Relaxed structures: Cs3PS3

One point defect at a time was put into Cs3PS3: S vacancy; P-on-S antisite; Cs vacancy. The perfect cell has 28 atoms. Its lattice was held, and the atoms relaxed.

Cs3PS3 (R3m), relaxed in r2SCAN+rVV10:
{"group": "R3m", "cell": {"a": 10.63, "c": 7.014}, "sites": [["Cs", "9b", 0.202, 0.4039, 0.6679], ["P", "3a", 0, 0, 0.385], ["S", "9b", 0.2128, 0.1064, 0.5006]]}

A neutral S vacancy in Cs3PS3 (R3m), 28-atom cell, relaxed in HSE06:
27
Lattice="-11.1512 0 0 5.5756 -9.6573 0 -5.5756 3.2191 9.2373" pbc="T T T"
Cs -3.409 -8.415 0.044
Cs 3.409 -8.415 0.044
Cs 0 -2.718 0.08
P -5.576 -3.255 0.356
S -5.576 -5.246 1.073
S -7.272 -2.328 1.211
S -3.879 -2.328 1.211
Cs -8.774 -5.381 2.251
Cs -2.377 -5.381 2.251
Cs -5.576 0.532 2.412
P -11.151 -0.13 2.848
S -12.893 1.008 3.463
S -9.409 1.008 3.463
Cs -5.576 -5.841 4.576
Cs -8.032 -1.923 4.608
Cs -3.119 -1.923 4.608
P 0 -6.272 4.958
S -9.462 -5.23 5.69
S -1.689 -5.23 5.69
S -5.576 1.516 5.932
Cs -11.151 -2.479 6.93
Cs -13.423 1.473 6.9
Cs -8.879 1.473 6.9
P -5.576 -3.251 7.251
S -7.267 -2.259 8.047
S -3.884 -2.259 8.047
S -5.576 -5.183 8.12

A neutral S vacancy in Cs3PS3 (R3m), 28-atom cell, relaxed in PBEsol:
27
Lattice="-10.7029 0 0 5.3515 -9.269 0 -5.3515 3.0897 9.2071" pbc="T T T"
Cs -3.284 -8.11 0.046
Cs 3.284 -8.11 0.046
Cs 0 -2.549 0.072
P -5.351 -3.115 0.346
S -5.351 -5.108 1.074
S -7.055 -2.179 1.204
S -3.648 -2.179 1.204
Cs -8.474 -5.146 2.256
Cs -2.228 -5.146 2.256
Cs -5.351 0.56 2.382
P -10.703 -0.125 2.885
S -12.451 1.046 3.424
S -8.954 1.046 3.424
Cs -5.351 -5.543 4.559
Cs -7.664 -1.81 4.613
Cs -3.039 -1.81 4.613
P 0 -6.091 4.935
S -9.01 -5.054 5.689
S -1.693 -5.054 5.689
S -5.351 1.28 5.878
Cs -10.703 -2.397 6.923
Cs -12.829 1.354 6.869
Cs -8.577 1.354 6.869
P -5.351 -3.102 7.217
S -7.053 -2.124 8.03
S -3.65 -2.124 8.03
S -5.351 -5.049 8.073

A neutral S vacancy in Cs3PS3 (R3m), 28-atom cell, relaxed in r2SCAN:
27
Lattice="-10.8969 0 0 5.4484 -9.437 0 -5.4484 3.1457 9.3594" pbc="T T T"
Cs -3.352 -8.26 0.042
Cs 3.352 -8.26 0.042
Cs 0 -2.597 0.088
P -5.448 -3.171 0.365
S -5.448 -5.166 1.084
S -7.153 -2.235 1.22
S -3.744 -2.235 1.22
Cs -8.632 -5.251 2.288
Cs -2.265 -5.251 2.288
Cs -5.448 0.574 2.429
P -10.897 -0.129 2.933
S -12.649 1.04 3.482
S -9.144 1.04 3.482
Cs -5.448 -5.637 4.632
Cs -7.795 -1.856 4.683
Cs -3.102 -1.856 4.683
P 0 -6.189 5.033
S -9.201 -5.146 5.772
S -1.696 -5.146 5.772
S -5.448 1.358 5.989
Cs -10.897 -2.421 7.029
Cs -13.058 1.381 6.986
Cs -8.735 1.381 6.986
P -5.448 -3.159 7.353
S -5.448 -5.105 8.209
S -7.152 -2.176 8.156
S -3.745 -2.176 8.156

A neutral S vacancy in Cs3PS3 (R3m), 28-atom cell, relaxed in r2SCAN+rVV10:
27
Lattice="-10.6298 0 0 5.3149 -9.2057 0 -5.3149 3.0686 9.3521" pbc="T T T"
Cs -3.297 -8.08 0.043
Cs 3.297 -8.08 0.043
Cs 0 -2.476 0.079
P -5.315 -3.089 0.363
S -5.315 -5.077 1.091
S -7.018 -2.146 1.211
S -3.611 -2.146 1.211
Cs -8.475 -5.102 2.291
Cs -2.155 -5.102 2.291
Cs -5.315 0.605 2.406
P -10.63 -0.146 2.973
S -12.379 1.045 3.468
S -8.88 1.045 3.468
Cs -5.315 -5.455 4.623
Cs -7.553 -1.806 4.686
Cs -3.077 -1.806 4.686
P 0 -6.076 5.032
S -8.938 -5.039 5.781
S -1.692 -5.039 5.781
S -5.315 1.227 5.964
Cs -10.63 -2.347 7.017
Cs -12.695 1.299 6.971
Cs -8.564 1.299 6.971
P -5.315 -3.07 7.351
S -5.315 -5.017 8.197
S -7.019 -2.095 8.158
S -3.611 -2.095 8.158

A neutral P-on-S antisite in Cs3PS3 (R3m), 28-atom cell, spin-polarized, relaxed in HSE06:
28
Lattice="-11.1512 0 0 5.5756 -9.6573 0 -5.5756 3.2191 9.2373" pbc="T T T"
Cs -3.281 -8.36 0.017
Cs 3.281 -8.36 0.017
P -5.576 -3.183 0.328
S -7.265 -2.203 1.135
S -3.886 -2.203 1.135
S -5.576 -5.126 1.158
Cs -8.881 -5.051 2.336
Cs -2.271 -5.051 2.336
Cs -5.576 0.621 2.281
P -11.151 -0.075 2.921
P -11.151 -2.08 3.431
S -12.847 1.04 3.463
S -9.456 1.04 3.463
Cs -5.576 -5.799 4.617
Cs -7.8 -1.84 4.619
Cs -3.352 -1.84 4.619
P 0 -6.466 4.968
S -5.576 1.218 5.735
S -9.465 -5.512 5.808
S -1.686 -5.512 5.808
Cs -11.151 -2.676 6.949
Cs -13.412 1.306 6.923
Cs -8.89 1.306 6.923
P -5.576 -3.243 7.272
S -5.576 -5.201 8.067
S -7.267 -2.279 8.094
S -3.885 -2.279 8.094
Cs -5.576 0.55 9.153

A neutral P-on-S antisite in Cs3PS3 (R3m), 28-atom cell, spin-polarized, relaxed in PBEsol:
28
Lattice="-10.7029 0 0 5.3515 -9.269 0 -5.3515 3.0897 9.2071" pbc="T T T"
Cs -3.199 -8.042 0.023
Cs 3.199 -8.042 0.023
P -5.351 -3.067 0.319
S -5.351 -5.022 1.145
S -7.049 -2.089 1.135
S -3.653 -2.089 1.135
Cs -8.548 -4.902 2.317
Cs -2.155 -4.902 2.317
Cs -5.351 0.621 2.291
P -10.703 -0.075 2.904
P -10.703 -2.085 3.414
S -12.408 1.046 3.451
S -8.998 1.046 3.451
Cs -5.351 -5.521 4.611
Cs -7.465 -1.807 4.607
Cs -3.238 -1.807 4.607
P 0 -6.18 4.941
S -5.351 1.115 5.729
S -9.008 -5.22 5.778
S -1.695 -5.22 5.778
Cs -10.703 -2.508 6.924
Cs -12.846 1.237 6.902
Cs -8.56 1.237 6.902
P -5.351 -3.109 7.243
S -5.351 -5.07 8.055
S -7.05 -2.138 8.063
S -3.653 -2.138 8.063
Cs -5.351 0.581 9.146

A neutral P-on-S antisite in Cs3PS3 (R3m), 28-atom cell, spin-polarized, relaxed in r2SCAN:
28
Lattice="-10.8969 0 0 5.4484 -9.437 0 -5.4484 3.1457 9.3594" pbc="T T T"
Cs -3.262 -8.196 0.021
Cs 3.262 -8.196 0.021
P -5.448 -3.124 0.339
S -7.147 -2.143 1.148
S -3.75 -2.143 1.148
S -5.448 -5.08 1.162
Cs -5.448 0.646 2.322
Cs -8.708 -4.994 2.358
Cs -2.189 -4.994 2.358
P -10.897 -0.066 2.965
P -10.897 -2.07 3.471
S -12.603 1.056 3.503
S -9.191 1.056 3.503
Cs -5.448 -5.61 4.685
Cs -7.589 -1.836 4.68
Cs -3.308 -1.836 4.68
P 0 -6.3 5.04
S -5.448 1.157 5.816
S -9.201 -5.341 5.875
S -1.696 -5.341 5.875
Cs -10.897 -2.554 7.04
Cs -13.068 1.251 7.012
Cs -8.726 1.251 7.012
P -5.448 -3.166 7.379
S -5.448 -5.13 8.181
S -7.148 -2.195 8.196
S -3.749 -2.195 8.196
Cs -5.448 0.599 9.291

A neutral P-on-S antisite in Cs3PS3 (R3m), 28-atom cell, spin-polarized, relaxed in r2SCAN+rVV10:
28
Lattice="-10.6298 0 0 5.3149 -9.2057 0 -5.3149 3.0686 9.3521" pbc="T T T"
Cs -3.229 -8.018 0.022
Cs 3.229 -8.018 0.022
P -5.315 -3.055 0.342
S -5.315 -5.013 1.158
S -7.012 -2.078 1.152
S -3.617 -2.078 1.152
Cs -8.527 -4.913 2.345
Cs -2.103 -4.913 2.345
Cs -5.315 0.667 2.325
P -10.63 -0.06 2.961
P -10.63 -2.061 3.467
S -12.337 1.058 3.5
S -8.923 1.058 3.5
Cs -5.315 -5.426 4.68
Cs -7.373 -1.822 4.675
Cs -3.257 -1.822 4.675
P 0 -6.135 5.039
S -5.315 1.097 5.82
S -8.933 -5.174 5.868
S -1.697 -5.174 5.868
Cs -10.63 -2.439 7.03
Cs -12.712 1.199 7.001
Cs -8.547 1.199 7.001
P -5.315 -3.086 7.378
S -5.315 -5.048 8.183
S -7.014 -2.114 8.19
S -3.616 -2.114 8.19
Cs -5.315 0.636 9.292

A neutral Cs vacancy in Cs3PS3 (R3m), 28-atom cell, spin-polarized, relaxed in HSE06:
27
Lattice="-11.1512 0 0 5.5756 -9.6573 0 -5.5756 3.2191 9.2373" pbc="T T T"
Cs -3.404 -8.475 0.027
Cs 3.404 -8.475 0.027
Cs 0 -2.715 0.073
P -5.576 -3.153 0.218
S -5.576 -5.13 0.952
S -7.273 -2.217 1.068
S -3.879 -2.217 1.068
Cs -8.534 -5.328 2.491
Cs -2.618 -5.328 2.491
Cs -5.576 0.556 2.464
P -11.151 -0.084 2.62
S -11.151 -2.031 3.426
S -12.854 0.873 3.414
S -9.449 0.873 3.414
Cs -7.929 -2.029 4.537
Cs -3.222 -2.029 4.537
P 0 -6.268 5.019
S -9.473 -5.259 5.803
S -1.678 -5.259 5.803
S -5.576 1.47 5.913
Cs -13.263 1.642 6.709
Cs -9.04 1.642 6.709
Cs -11.151 -2.477 6.869
P -5.576 -3.32 7.663
S -7.281 -2.329 8.137
S -3.87 -2.329 8.137
S -5.576 -5.267 8.212

A neutral Cs vacancy in Cs3PS3 (R3m), 28-atom cell, spin-polarized, relaxed in r2SCAN:
27
Lattice="-10.8969 0 0 5.4484 -9.437 0 -5.4484 3.1457 9.3594" pbc="T T T"
Cs -3.358 -8.247 0.039
Cs 3.359 -8.247 0.039
Cs 0 -2.567 0.064
P -5.448 -3.099 0.23
S -5.448 -5.089 0.958
S -7.15 -2.153 1.081
S -3.747 -2.153 1.081
Cs -8.435 -5.171 2.518
Cs -2.462 -5.171 2.518
Cs -5.448 0.599 2.46
P -10.897 -0.103 2.677
S -10.897 -2.07 3.472
S -12.602 0.862 3.471
S -9.191 0.862 3.471
Cs -7.65 -1.999 4.622
Cs -3.247 -1.999 4.622
P 0 -6.156 5.097
S -9.214 -5.157 5.898
S -1.683 -5.157 5.898
S -5.448 1.325 5.943
Cs -12.952 1.517 6.827
Cs -8.841 1.517 6.827
Cs -10.897 -2.372 6.933
P -5.448 -3.191 7.736
S -7.16 -2.202 8.225
S -3.737 -2.202 8.225
S -5.448 -5.141 8.292

A neutral Cs vacancy in Cs3PS3 (R3m), 28-atom cell, spin-polarized, relaxed in r2SCAN+rVV10:
27
Lattice="-10.6298 0 0 5.3149 -9.2057 0 -5.3149 3.0686 9.3521" pbc="T T T"
Cs -3.294 -8.037 0.043
Cs 3.294 -8.037 0.043
Cs 0 -2.436 0.053
P -5.315 -3.027 0.242
S -5.315 -5.01 0.979
S -7.013 -2.074 1.085
S -3.617 -2.074 1.085
Cs -5.315 0.642 2.425
Cs -8.301 -5.026 2.511
Cs -2.329 -5.026 2.511
P -10.63 -0.096 2.687
S -10.63 -2.069 3.475
S -12.33 0.87 3.48
S -8.93 0.87 3.48
Cs -7.391 -1.96 4.626
Cs -3.238 -1.96 4.626
P 0 -6.037 5.097
S -8.95 -5.049 5.909
S -1.68 -5.049 5.909
S -5.315 1.195 5.905
Cs -12.626 1.403 6.839
Cs -8.634 1.403 6.839
Cs -10.63 -2.291 6.922
P -5.315 -3.078 7.706
S -5.315 -5.032 8.246
S -7.027 -2.093 8.209
S -3.603 -2.093 8.209
